Relaxed structures from a DFT study of Cl substituting for Ni at the (110) twin boundary in MnP-type NiSi

They can include metastable forms and reference structures, such as a clean host or a free molecule. Learned potentials proposed many of the starting structures, and made any amorphous part.

A periodic cell (ClNi71Si72), relaxed in r2SCAN with the first 24 atoms held:
144
Lattice="5.5689 6.1081 0 -5.5689 6.1081 0 0 0 25.0817" pbc="T T T"
Ni -0.311 5.533 0.007
Ni -0.311 11.641 0.007
Si -0.963 3.313 0.412
Si -0.963 9.421 0.412
Si -1.763 7.01 0.972
Si 3.806 7.011 0.972
Ni 0.387 1.621 1.335
Ni -2.457 4.832 1.305
Ni 3.112 4.832 1.305
Ni 0.387 7.729 1.335
Si -4.619 5.471 1.932
Si 0.95 5.47 1.932
Si -1.834 2.417 23.15
Si -1.834 8.524 23.15
Ni -2.398 4.675 23.747
Ni 3.171 4.675 23.747
Ni 0.327 1.778 23.777
Ni 0.327 7.886 23.777
Si 1.022 3.957 24.109
Si 1.022 10.065 24.109
Si -3.747 6.367 24.67
Si 1.822 6.367 24.67
Ni -3.096 8.587 25.075
Ni 2.473 8.587 25.075
Si 1.886 3.091 2.226
Si 1.884 9.201 2.222
Ni -0.348 3.777 2.718
Ni -0.356 9.886 2.707
Ni 2.451 6.924 2.849
Ni -3.118 6.923 2.857
Si -0.911 1.561 3.257
Si -0.915 7.673 3.251
Si -1.829 5.206 3.598
Si 3.73 5.204 3.6
Ni -5.215 5.971 4.139
Ni 0.35 5.97 4.136
Ni -2.43 2.983 4.174
Ni -2.437 9.097 4.177
Si 0.956 3.719 4.615
Si 0.964 9.822 4.587
Si -3.712 7.409 5.071
Si 1.846 7.406 5.061
Ni -0.333 2.032 5.505
Ni -3.109 5.161 5.505
Ni 2.445 5.16 5.528
Ni -0.343 8.151 5.484
Si -0.926 5.901 6.035
Si 4.621 5.881 6.002
Si -1.831 3.46 6.409
Si -1.856 9.564 6.426
Ni 0.364 10.296 6.832
Ni 0.357 4.194 6.889
Ni -2.423 7.314 6.971
Ni 3.134 7.301 6.95
Si 0.952 1.968 7.399
Si 0.944 8.044 7.384
Si -3.672 5.562 7.757
Si 1.831 5.621 7.814
Ni 5.221 6.363 8.207
Ni -0.323 6.352 8.287
Ni 2.469 9.464 8.293
Ni 2.449 3.361 8.365
Si -0.944 10.223 8.725
Si -0.91 4.135 8.823
Si 3.717 7.735 9.243
Si -1.737 7.833 9.253
Ni 0.408 8.511 9.618
Ni 0.342 2.473 9.677
Ni -2.345 5.575 9.729
Ni 3.092 5.554 9.679
Si -4.361 6.563 9.845
Si 0.891 6.21 10.264
Si 2.143 9.769 10.505
Si 1.886 3.881 10.649
Cl 0.325 11.23 11.138
Ni -0.338 4.458 11.21
Ni 2.42 7.611 11.23
Ni -3.033 7.761 11.166
Si -0.972 2.24 11.58
Si -0.854 8.432 11.585
Si -1.864 5.968 12.134
Si 3.6 5.945 12.305
Ni -2.505 3.674 12.553
Ni 3.101 3.693 12.591
Ni 0.306 6.648 12.565
Ni 0.236 0.629 12.753
Si 0.99 2.796 12.991
Si 0.963 8.855 13.134
Si -3.811 5.19 13.633
Si 1.678 5.152 13.609
Ni -0.438 4.451 13.91
Ni 2.401 7.325 13.939
Ni -3.114 7.358 13.858
Ni -0.405 10.578 14.027
Si -0.961 6.723 14.495
Si 4.546 6.717 14.581
Si -1.937 3.001 14.811
Si -1.914 9.098 14.818
Ni 0.315 2.308 15.305
Ni 0.329 8.411 15.364
Ni -2.457 5.287 15.472
Ni 3.054 5.273 15.484
Si 0.842 4.529 15.87
Si 0.905 10.651 15.904
Si -3.735 7.024 16.209
Si 1.81 7.003 16.267
Ni 2.409 3.131 16.776
Ni -0.379 6.271 16.756
Ni 5.199 6.257 16.76
Ni 2.428 9.238 16.802
Si -0.957 2.414 17.228
Si -0.975 8.53 17.247
Si -1.878 4.846 17.683
Si 3.682 4.839 17.683
Ni 0.318 4.124 18.117
Ni 0.319 10.23 18.128
Ni -2.474 7.11 18.165
Ni 3.104 7.108 18.171
Si -4.662 6.397 18.65
Si 0.898 6.393 18.66
Si 1.841 2.729 19.036
Si 1.84 8.83 19.048
Ni -0.354 2.011 19.525
Ni -0.356 8.121 19.532
Ni -3.143 5 19.581
Ni 2.424 5.001 19.586
Si -0.943 4.274 20.021
Si -0.947 10.382 20.025
Si -1.857 6.701 20.455
Si 3.714 6.703 20.456
Ni -2.451 2.853 20.938
Ni -5.237 5.983 20.905
Ni 0.331 5.984 20.911
Ni -2.454 8.958 20.936
Si 0.92 2.103 21.461
Si 0.922 8.211 21.467
Si -3.696 4.582 21.824
Si 1.873 4.58 21.826
Ni -0.333 3.842 22.231
Ni -0.335 9.951 22.233
Ni -3.14 6.812 22.366
Ni 2.43 6.811 22.367
Si -0.901 6.137 22.859
Si 4.669 6.136 22.857

A periodic cell (ClNi71Si72), relaxed in r2SCAN with the first 24 atoms held:
144
Lattice="5.5689 6.1081 0 -5.5689 6.1081 0 0 0 25.0817" pbc="T T T"
Ni -0.311 5.533 0.007
Ni -0.311 11.641 0.007
Si -0.963 3.313 0.412
Si -0.963 9.421 0.412
Si -1.763 7.01 0.972
Si 3.806 7.011 0.972
Ni 0.387 1.621 1.335
Ni -2.457 4.832 1.305
Ni 3.112 4.832 1.305
Ni 0.387 7.729 1.335
Si -4.619 5.471 1.932
Si 0.95 5.47 1.932
Si -1.834 2.417 23.15
Si -1.834 8.524 23.15
Ni -2.398 4.675 23.747
Ni 3.171 4.675 23.747
Ni 0.327 1.778 23.777
Ni 0.327 7.886 23.777
Si 1.022 3.957 24.109
Si 1.022 10.065 24.109
Si -3.747 6.367 24.67
Si 1.822 6.367 24.67
Ni -3.096 8.587 25.075
Ni 2.473 8.587 25.075
Si 1.884 3.084 2.228
Si 1.882 9.195 2.225
Ni -0.358 3.768 2.723
Ni -0.355 9.875 2.711
Ni -3.119 6.905 2.863
Ni 2.452 6.901 2.857
Si -0.906 1.535 3.252
Si -0.916 7.648 3.256
Si -1.864 5.173 3.633
Si 3.72 5.175 3.626
Ni 0.33 5.925 4.148
Ni -2.45 2.945 4.167
Ni -5.225 5.929 4.155
Ni -2.444 9.06 4.179
Si 0.943 3.668 4.619
Si 0.938 9.786 4.622
Si -3.708 7.354 5.091
Si 1.827 7.355 5.062
Ni -0.35 1.971 5.488
Ni 2.435 5.101 5.549
Ni -0.361 8.087 5.495
Ni -3.132 5.098 5.581
Si -0.938 5.829 6.055
Si 4.63 5.818 6.055
Si -1.901 3.334 6.396
Si -1.855 9.498 6.432
Ni 0.335 4.09 6.895
Ni 0.332 10.212 6.895
Ni -2.44 7.209 7.021
Ni 3.095 7.215 6.951
Si 0.944 1.853 7.397
Si 0.865 7.938 7.412
Si 1.829 5.479 7.859
Si -3.82 5.578 7.903
Ni 2.481 3.274 8.343
Ni 5.183 6.228 8.329
Ni 2.337 9.4 8.309
Ni -0.353 6.243 8.378
Si -1.154 4.176 8.58
Si -0.894 10.081 8.853
Si 3.234 7.49 9.2
Si -1.939 7.658 9.305
Ni 0.318 8.328 9.686
Ni 3.143 5.338 9.791
Ni -2.474 5.429 9.822
Cl -0.432 2.563 9.874
Si -4.686 6.007 10.338
Si 0.836 5.97 10.354
Si 1.919 3.606 10.64
Si 1.855 9.753 10.621
Ni -0.306 10.328 11.243
Ni -3.146 7.488 11.299
Ni 2.322 7.454 11.272
Ni -0.304 4.272 11.407
Si -1.009 8.189 11.601
Si 3.76 5.711 11.988
Si -1.793 5.836 12.188
Si -1.33 1.966 12.359
Ni 0.323 0.551 12.55
Ni 3.161 3.611 12.612
Ni -2.554 3.705 12.614
Ni 0.327 6.682 12.631
Si 1 2.828 12.897
Si 0.901 8.936 13.011
Si 1.835 5.253 13.547
Si -3.812 5.274 13.595
Ni -0.341 4.541 13.945
Ni -3.11 7.445 13.913
Ni 2.472 7.509 13.95
Ni -0.386 10.65 13.932
Si -0.939 6.789 14.525
Si 4.668 6.774 14.534
Si -1.873 9.179 14.845
Si -1.851 3.122 14.868
Ni 0.364 2.418 15.336
Ni 0.353 8.498 15.329
Ni 3.135 5.376 15.442
Ni -2.451 5.382 15.463
Si 0.939 4.639 15.858
Si 0.906 10.727 15.868
Si -3.717 7.109 16.227
Si 1.858 7.088 16.244
Ni 2.452 3.22 16.786
Ni -0.336 6.341 16.753
Ni 5.232 6.345 16.758
Ni 2.445 9.318 16.782
Si -0.93 2.483 17.245
Si -0.936 8.595 17.241
Si -1.844 4.913 17.671
Si 3.723 4.922 17.672
Ni 0.352 4.181 18.108
Ni 0.35 10.294 18.114
Ni -2.438 7.169 18.161
Ni 3.133 7.177 18.176
Si -4.631 6.454 18.651
Si 0.935 6.451 18.653
Si 1.863 2.776 19.036
Si 1.858 8.887 19.038
Ni -0.331 2.058 19.536
Ni -0.334 8.164 19.529
Ni -3.121 5.043 19.574
Ni 2.447 5.045 19.576
Si -0.926 4.312 20.012
Si -0.929 10.419 20.014
Si -1.833 6.737 20.453
Si 3.737 6.737 20.459
Ni -2.435 2.885 20.932
Ni -5.22 6.012 20.901
Ni 0.349 6.011 20.904
Ni -2.434 8.991 20.933
Si 0.943 2.127 21.466
Si 0.939 8.235 21.466
Si -3.692 4.597 21.82
Si 1.878 4.597 21.821
Ni -0.33 3.853 22.227
Ni -0.331 9.962 22.228
Ni -3.132 6.82 22.36
Ni 2.436 6.821 22.363
Si -0.897 6.14 22.855
Si 4.672 6.14 22.854

A periodic cell (ClNi71Si72), relaxed in r2SCAN with the first 24 atoms held:
144
Lattice="5.5689 6.1081 0 -5.5689 6.1081 0 0 0 25.0817" pbc="T T T"
Ni -0.311 5.533 0.007
Ni -0.311 11.641 0.007
Si -0.963 3.313 0.412
Si -0.963 9.421 0.412
Si -1.763 7.01 0.972
Si 3.806 7.011 0.972
Ni 0.387 1.621 1.335
Ni -2.457 4.832 1.305
Ni 3.112 4.832 1.305
Ni 0.387 7.729 1.335
Si -4.619 5.471 1.932
Si 0.95 5.47 1.932
Si -1.834 2.417 23.15
Si -1.834 8.524 23.15
Ni -2.398 4.675 23.747
Ni 3.171 4.675 23.747
Ni 0.327 1.778 23.777
Ni 0.327 7.886 23.777
Si 1.022 3.957 24.109
Si 1.022 10.065 24.109
Si -3.747 6.367 24.67
Si 1.822 6.367 24.67
Ni -3.096 8.587 25.075
Ni 2.473 8.587 25.075
Si 1.888 3.084 2.231
Si 1.885 9.195 2.225
Ni -0.346 3.764 2.722
Ni -0.353 9.876 2.717
Ni 2.452 6.913 2.849
Ni -3.113 6.906 2.864
Si -0.905 1.547 3.265
Si -0.909 7.657 3.264
Si -1.836 5.181 3.61
Si 3.717 5.183 3.607
Ni -5.22 5.945 4.144
Ni 0.344 5.941 4.148
Ni -2.437 2.958 4.177
Ni -2.442 9.068 4.185
Si 0.946 3.681 4.628
Si 0.951 9.79 4.613
Si -3.703 7.371 5.09
Si 1.84 7.375 5.063
Ni -0.329 1.995 5.528
Ni -3.121 5.124 5.527
Ni 2.431 5.12 5.539
Ni -0.347 8.109 5.514
Si 4.595 5.838 5.99
Si -0.922 5.837 6.055
Si -1.859 3.413 6.424
Si -1.879 9.51 6.444
Ni 0.36 4.13 6.925
Ni 0.324 10.253 6.857
Ni -2.416 7.238 7.009
Ni 3.111 7.258 6.954
Si 0.979 1.885 7.435
Si 0.925 7.998 7.422
Si -3.753 5.539 7.784
Si 1.88 5.538 7.852
Ni 5.182 6.295 8.196
Ni -0.3 6.256 8.315
Ni 2.423 9.443 8.329
Ni 2.504 3.292 8.414
Si -0.937 4.057 8.821
Si -0.844 10.136 8.854
Si -1.707 7.745 9.235
Si 3.635 7.719 9.21
Ni 0.282 2.397 9.568
Ni -2.415 5.401 9.673
Ni 0.428 8.385 9.665
Ni 3.184 5.473 9.78
Si 0.918 6.107 10.302
Si 5.411 6.144 10.376
Si 1.871 3.78 10.622
Si 1.835 9.834 10.604
Cl -3.658 6.855 10.672
Ni -0.311 4.345 11.233
Ni 2.423 7.566 11.203
Ni -0.345 10.288 11.359
Si -0.982 2.173 11.558
Si -1.161 8.149 11.581
Si 3.69 5.813 12.227
Si -1.723 5.8 12.351
Ni -2.482 3.623 12.536
Ni 3.055 3.597 12.591
Ni 0.359 6.68 12.574
Ni 0.225 0.586 12.722
Si 0.92 8.91 12.931
Si 0.947 2.811 13.035
Si -3.805 5.215 13.563
Si 1.753 5.199 13.596
Ni -0.395 4.494 13.925
Ni -3.083 7.393 13.888
Ni 2.443 7.402 13.874
Ni -0.4 10.621 13.937
Si -0.918 6.764 14.541
Si 4.558 6.762 14.571
Si -1.918 3.044 14.807
Si -1.888 9.142 14.817
Ni 0.327 2.356 15.332
Ni 0.344 8.483 15.306
Ni -2.443 5.333 15.452
Ni 3.09 5.323 15.478
Si 0.911 10.703 15.849
Si 0.891 4.581 15.876
Si -3.721 7.057 16.217
Si 1.838 7.071 16.213
Ni 2.434 3.165 16.775
Ni -0.348 6.31 16.755
Ni 5.22 6.305 16.755
Ni 2.43 9.285 16.774
Si -0.959 2.457 17.235
Si -0.946 8.567 17.229
Si -1.865 4.885 17.666
Si 3.707 4.873 17.676
Ni 0.335 4.149 18.113
Ni 0.338 10.266 18.107
Ni -2.448 7.144 18.161
Ni 3.114 7.139 18.155
Si -4.642 6.426 18.647
Si 0.923 6.422 18.65
Si 1.856 2.753 19.035
Si 1.852 8.862 19.03
Ni -0.342 2.033 19.521
Ni -0.341 8.142 19.523
Ni -3.129 5.025 19.574
Ni 2.438 5.024 19.578
Si -0.933 4.292 20.014
Si -0.931 10.4 20.014
Si 3.726 6.721 20.45
Si -1.842 6.722 20.451
Ni -2.442 2.869 20.929
Ni -5.227 5.999 20.901
Ni 0.341 5.998 20.902
Ni -2.442 8.978 20.934
Si 0.931 2.116 21.46
Si 0.932 8.224 21.459
Si -3.693 4.589 21.82
Si 1.875 4.589 21.823
Ni -0.332 3.848 22.228
Ni -0.331 9.956 22.229
Ni -3.135 6.816 22.36
Ni 2.435 6.817 22.359
Si -0.898 6.138 22.854
Si 4.671 6.139 22.854

A periodic cell (ClNi71Si72), relaxed in r2SCAN with the first 24 atoms held:
144
Lattice="5.5689 6.1081 0 -5.5689 6.1081 0 0 0 25.0817" pbc="T T T"
Ni -0.311 5.533 0.007
Ni -0.311 11.641 0.007
Si -0.963 3.313 0.412
Si -0.963 9.421 0.412
Si -1.763 7.01 0.972
Si 3.806 7.011 0.972
Ni 0.387 1.621 1.335
Ni -2.457 4.832 1.305
Ni 3.112 4.832 1.305
Ni 0.387 7.729 1.335
Si -4.619 5.471 1.932
Si 0.95 5.47 1.932
Si -1.834 2.417 23.15
Si -1.834 8.524 23.15
Ni -2.398 4.675 23.747
Ni 3.171 4.675 23.747
Ni 0.327 1.778 23.777
Ni 0.327 7.886 23.777
Si 1.022 3.957 24.109
Si 1.022 10.065 24.109
Si -3.747 6.367 24.67
Si 1.822 6.367 24.67
Ni -3.096 8.587 25.075
Ni 2.473 8.587 25.075
Si 1.879 3.084 2.222
Si 1.892 9.191 2.227
Ni -0.353 3.758 2.714
Ni -0.349 9.868 2.715
Ni -3.114 6.891 2.861
Ni 2.457 6.9 2.865
Si -0.901 1.526 3.265
Si -0.9 7.633 3.26
Si -1.841 5.169 3.63
Si 3.712 5.164 3.613
Ni -2.432 2.941 4.18
Ni -5.235 5.906 4.173
Ni 0.349 5.923 4.157
Ni -2.453 9.042 4.154
Si 0.925 3.663 4.632
Si 0.968 9.756 4.601
Si -3.715 7.333 5.073
Si 1.88 7.341 5.104
Ni -0.354 1.957 5.514
Ni 2.425 5.096 5.54
Ni -0.338 8.076 5.501
Ni -3.109 5.084 5.566
Si -0.908 5.804 6.072
Si 4.616 5.82 6.081
Si -1.879 3.334 6.448
Si -1.918 9.473 6.352
Ni 0.364 10.229 6.838
Ni 0.323 4.065 6.934
Ni -2.448 7.183 6.985
Ni 3.104 7.138 7.091
Si 0.909 1.807 7.408
Si 0.933 7.889 7.412
Si -3.697 5.497 7.891
Si 1.842 5.403 7.958
Ni 2.427 3.152 8.313
Ni -0.329 6.175 8.346
Ni 5.303 6.291 8.347
Ni 2.397 9.392 8.331
Si -0.898 9.656 8.534
Si -0.936 3.976 8.887
Si -1.864 7.572 9.32
Si 3.627 7.745 9.266
Ni 0.322 2.251 9.702
Ni 0.394 8.269 9.667
Ni -2.38 5.395 9.847
Cl 4.219 5.118 9.908
Si 0.99 6.042 10.328
Si -4.508 6.14 10.396
Si 1.828 3.759 10.55
Si 1.83 9.79 10.618
Ni -0.349 4.31 11.252
Ni -3.098 7.643 11.257
Ni 2.413 7.563 11.263
Si -1.031 2.131 11.573
Si -0.941 8.342 11.587
Ni -0.114 10.503 11.63
Si -1.782 5.882 12.157
Si 3.761 5.971 12.474
Ni 0.361 0.667 12.621
Ni -2.467 3.653 12.561
Ni 3.097 3.698 12.568
Ni 0.332 6.731 12.582
Si 0.961 2.867 12.953
Si 0.975 8.957 13.055
Si -3.779 5.263 13.54
Si 1.725 5.235 13.564
Ni -0.397 4.548 13.899
Ni 2.463 7.438 13.929
Ni -3.081 7.461 13.876
Ni -0.377 10.702 14.042
Si -0.929 6.817 14.501
Si 4.646 6.852 14.58
Si -1.882 3.104 14.823
Si -1.882 9.198 14.824
Ni 0.368 2.429 15.321
Ni 0.363 8.516 15.333
Ni -2.428 5.39 15.447
Ni 3.11 5.381 15.44
Si 0.902 4.642 15.863
Si 0.957 10.757 15.882
Si -3.698 7.115 16.213
Si 1.853 7.102 16.243
Ni -0.34 6.363 16.75
Ni 2.442 3.225 16.777
Ni 5.236 6.35 16.759
Ni 2.458 9.329 16.788
Si -0.93 2.499 17.238
Si -0.942 8.614 17.235
Si -1.844 4.934 17.667
Si 3.719 4.926 17.663
Ni 0.35 4.198 18.114
Ni 0.351 10.303 18.115
Ni -2.436 7.186 18.165
Ni 3.133 7.185 18.17
Si -4.627 6.464 18.649
Si 0.937 6.463 18.649
Si 1.86 2.789 19.034
Si 1.858 8.895 19.039
Ni -0.332 2.065 19.527
Ni -0.334 8.173 19.526
Ni -3.121 5.054 19.574
Ni 2.447 5.054 19.572
Si -0.93 4.319 20.013
Si -0.93 10.427 20.014
Si -1.832 6.745 20.453
Si 3.738 6.744 20.455
Ni -2.435 2.89 20.932
Ni -5.22 6.018 20.901
Ni 0.349 6.018 20.902
Ni -2.435 8.998 20.931
Si 0.941 2.133 21.462
Si 0.94 8.241 21.463
Si -3.694 4.601 21.821
Si 1.876 4.601 21.82
Ni -0.331 3.857 22.227
Ni -0.332 9.966 22.229
Ni -3.133 6.824 22.358
Ni 2.435 6.824 22.36
Si -0.898 6.141 22.853
Si 4.67 6.142 22.852

A periodic cell (ClNi71Si72), relaxed in r2SCAN with the first 24 atoms held:
144
Lattice="5.5689 6.1081 0 -5.5689 6.1081 0 0 0 25.0817" pbc="T T T"
Ni -0.311 5.533 0.007
Ni -0.311 11.641 0.007
Si -0.963 3.313 0.412
Si -0.963 9.421 0.412
Si -1.763 7.01 0.972
Si 3.806 7.011 0.972
Ni 0.387 1.621 1.335
Ni -2.457 4.832 1.305
Ni 3.112 4.832 1.305
Ni 0.387 7.729 1.335
Si -4.619 5.471 1.932
Si 0.95 5.47 1.932
Si -1.834 2.417 23.15
Si -1.834 8.524 23.15
Ni -2.398 4.675 23.747
Ni 3.171 4.675 23.747
Ni 0.327 1.778 23.777
Ni 0.327 7.886 23.777
Si 1.022 3.957 24.109
Si 1.022 10.065 24.109
Si -3.747 6.367 24.67
Si 1.822 6.367 24.67
Ni -3.096 8.587 25.075
Ni 2.473 8.587 25.075
Si 1.888 3.083 2.225
Si 1.89 9.19 2.228
Ni -0.346 3.759 2.719
Ni -0.346 9.868 2.717
Ni -3.111 6.897 2.849
Ni 2.457 6.9 2.851
Si -0.905 1.532 3.259
Si -0.901 7.638 3.259
Si -1.847 5.165 3.618
Si 3.72 5.166 3.618
Ni -5.221 5.919 4.144
Ni 0.349 5.917 4.148
Ni -2.437 2.94 4.181
Ni -2.436 9.046 4.169
Si 0.947 3.661 4.629
Si 0.949 9.773 4.626
Si -3.714 7.343 5.059
Si 1.856 7.341 5.063
Ni -0.34 1.963 5.504
Ni -0.335 8.073 5.5
Ni -3.115 5.084 5.551
Ni 2.45 5.081 5.556
Si 4.649 5.799 6.042
Si -0.917 5.802 6.051
Si -1.848 3.371 6.432
Si -1.843 9.476 6.414
Ni 0.344 4.079 6.919
Ni 0.351 10.192 6.914
Ni -2.434 7.207 6.951
Ni 3.132 7.206 6.954
Si 0.932 1.814 7.404
Si 0.937 7.937 7.409
Si -3.71 5.507 7.842
Si 1.834 5.514 7.833
Ni 2.444 3.25 8.293
Ni -0.326 6.221 8.309
Ni 5.232 6.215 8.29
Ni 2.456 9.363 8.33
Si -0.923 10.088 8.848
Si -0.915 4.007 8.873
Si -1.858 7.645 9.19
Si 3.683 7.629 9.201
Ni 0.315 2.256 9.606
Ni 0.367 8.37 9.62
Ni 3.125 5.384 9.704
Ni -2.397 5.427 9.756
Si -4.619 6.111 10.233
Si 0.893 6.087 10.307
Si 1.812 3.658 10.533
Si 1.88 9.827 10.57
Ni -3.158 7.587 11.101
Ni -0.247 10.478 11.094
Ni 2.377 7.58 11.151
Ni -0.314 4.359 11.257
Si -1.07 2.232 11.483
Si -1.061 8.374 11.452
Si 3.879 6.003 11.801
Si -1.845 5.928 12.066
Ni 0.287 0.585 12.517
Ni -2.493 3.716 12.54
Ni 0.243 6.828 12.508
Cl 2.736 4.298 12.73
Si 0.845 9.101 12.91
Si 0.636 2.747 13.086
Si -3.758 5.324 13.569
Si 1.529 5.66 13.874
Ni -3.204 7.534 13.928
Ni 2.383 7.665 13.893
Ni -0.442 4.629 13.97
Ni -0.318 10.736 14.066
Si -1.037 6.921 14.444
Si 4.555 6.863 14.443
Si -1.907 3.165 14.846
Si -1.847 9.238 14.992
Ni 0.337 8.574 15.327
Ni 0.306 2.447 15.373
Ni 3.107 5.446 15.509
Ni -2.443 5.452 15.473
Si 0.864 4.633 15.93
Si 0.956 10.807 15.905
Si -3.746 7.151 16.249
Si 1.829 7.181 16.254
Ni -0.363 6.409 16.729
Ni 5.21 6.391 16.733
Ni 2.436 9.378 16.814
Ni 2.415 3.263 16.853
Si -0.965 2.531 17.265
Si -0.938 8.637 17.278
Si -1.85 4.976 17.684
Si 3.724 4.965 17.692
Ni 0.342 10.339 18.142
Ni 0.331 4.224 18.152
Ni -2.46 7.217 18.184
Ni 3.11 7.21 18.176
Si -4.658 6.489 18.646
Si 0.911 6.49 18.64
Si 1.831 2.801 19.077
Si 1.841 8.919 19.054
Ni -0.354 2.086 19.546
Ni -0.35 8.195 19.546
Ni -3.143 5.078 19.586
Ni 2.428 5.077 19.578
Si -0.959 4.341 20.028
Si -0.951 10.447 20.029
Si -1.847 6.763 20.462
Si 3.721 6.759 20.46
Ni -2.448 2.903 20.943
Ni -5.235 6.031 20.904
Ni 0.335 6.032 20.899
Ni -2.445 9.014 20.95
Si 0.932 2.143 21.475
Si 0.932 8.252 21.472
Si -3.707 4.613 21.826
Si 1.861 4.616 21.825
Ni -0.341 3.869 22.233
Ni -0.34 9.975 22.237
Ni -3.144 6.83 22.366
Ni 2.425 6.832 22.363
Si -0.906 6.147 22.854
Si 4.662 6.148 22.857

A slab (ClNi71Si72), relaxed in r2SCAN with the first 24 atoms held:
144
Lattice="5.5689 6.1081 0 -5.5689 6.1081 0 0 0 37.12" pbc="T T F"
Si -1.821 2.359 17.306
Si -1.821 8.467 17.306
Ni 0.339 1.717 17.931
Ni -2.386 4.613 17.909
Ni 3.183 4.613 17.909
Ni 0.339 7.825 17.931
Si 1.032 3.9 18.268
Si 1.032 10.008 18.268
Si -3.737 6.305 18.835
Si 1.832 6.305 18.835
Ni -0.304 5.476 19.248
Ni -3.089 8.527 19.225
Ni 2.48 8.527 19.225
Ni -0.304 11.584 19.248
Si -0.96 3.261 19.644
Si -0.96 9.369 19.644
Si -1.754 6.962 20.218
Si 3.815 6.962 20.218
Ni -2.452 4.786 20.535
Ni 3.117 4.786 20.535
Ni 0.395 1.574 20.56
Ni 0.395 7.682 20.56
Si -4.607 5.432 21.175
Si 0.962 5.431 21.175
Si -1.678 5.714 6.49
Si 3.891 5.714 6.491
Ni 0.268 0.664 6.888
Ni -2.466 3.626 6.942
Ni 3.103 3.626 6.942
Ni 0.267 6.773 6.888
Si 0.972 2.782 7.089
Si 0.972 8.89 7.088
Si -3.854 5.217 7.542
Si 1.715 5.217 7.542
Ni -3.097 7.354 8.02
Ni 2.472 7.354 8.02
Ni -0.347 4.447 8.071
Ni -0.347 10.555 8.071
Si -0.966 6.738 8.691
Si 4.603 6.739 8.691
Si -1.859 2.967 8.978
Si -1.859 9.076 8.978
Ni 0.361 2.299 9.463
Ni -2.452 5.243 9.475
Ni 3.117 5.243 9.475
Ni 0.361 8.407 9.463
Si 0.935 4.535 9.973
Si 0.935 10.643 9.973
Si -3.68 6.992 10.335
Si 1.889 6.992 10.335
Ni 2.45 3.128 10.918
Ni -0.332 6.24 10.872
Ni 5.237 6.24 10.872
Ni 2.45 9.236 10.918
Si -0.926 2.393 11.378
Si -0.926 8.501 11.378
Si -1.857 4.843 11.763
Si 3.712 4.843 11.763
Ni 0.348 4.103 12.25
Ni -2.438 7.094 12.316
Ni 3.131 7.093 12.316
Ni 0.348 10.211 12.25
Si -4.627 6.369 12.77
Si 0.942 6.369 12.77
Si 1.857 2.696 13.176
Si 1.857 8.804 13.176
Ni -0.329 1.973 13.664
Ni -3.115 4.957 13.698
Ni 2.454 4.957 13.697
Ni -0.329 8.081 13.664
Si -0.923 4.231 14.15
Si -0.923 10.339 14.15
Si -1.835 6.657 14.596
Si 3.734 6.656 14.596
Ni -5.215 5.936 15.037
Ni 0.354 5.936 15.037
Ni -2.43 2.81 15.075
Ni -2.43 8.919 15.075
Si 0.942 2.055 15.608
Si 0.942 8.164 15.608
Si -3.677 4.532 15.966
Si 1.892 4.533 15.965
Ni -0.318 3.791 16.379
Ni -0.318 9.899 16.379
Ni -3.121 6.759 16.514
Ni 2.448 6.759 16.513
Si -0.886 6.076 16.999
Si 4.683 6.076 16.999
Si 1.899 3.037 21.468
Si 1.894 9.145 21.467
Ni -0.341 3.724 21.954
Ni -0.34 9.833 21.959
Ni -3.105 6.863 22.107
Ni 2.462 6.861 22.118
Si -0.897 1.498 22.506
Si -0.89 7.601 22.506
Si -1.837 5.131 22.862
Si 3.729 5.128 22.865
Ni -2.438 2.905 23.429
Ni -5.222 5.885 23.406
Ni 0.356 5.881 23.411
Ni -2.429 9.014 23.433
Si 0.954 3.628 23.864
Si 0.956 9.735 23.869
Si -3.733 7.327 24.318
Si 1.867 7.311 24.355
Ni -0.346 1.94 24.756
Ni -3.117 5.064 24.789
Ni 2.461 5.059 24.799
Ni -0.322 8.045 24.756
Si -0.936 5.796 25.312
Si 4.66 5.811 25.344
Si -1.882 3.333 25.69
Si -1.806 9.48 25.681
Ni 0.322 4.077 26.129
Ni 0.363 10.206 26.145
Ni -2.439 7.214 26.186
Ni 3.146 7.187 26.282
Si 0.921 1.819 26.692
Si 0.905 7.935 26.721
Si 1.81 5.501 27.047
Si -3.675 5.488 27.076
Ni 2.429 3.304 27.515
Ni -0.349 6.199 27.61
Ni 2.436 9.342 27.627
Ni 5.3 6.205 27.679
Si -0.965 3.967 28.038
Si -0.912 10.086 28.132
Si -1.926 7.716 28.391
Si 3.842 7.678 28.547
Ni 3.163 5.496 28.832
Ni 0.415 2.362 28.882
Ni 0.213 8.292 28.936
Ni -2.464 5.389 29.008
Si 1.139 6.192 29.489
Si -4.602 6.171 29.629
Si 1.481 9.933 29.777
Si 1.953 3.805 29.898
Ni -0.251 4.611 30.09
Ni 2.336 7.922 30.106
Ni -3.095 7.701 30.255
Si -1.061 6.693 30.475
Si -1.606 3.081 30.68
Cl -4.821 6.705 31.759
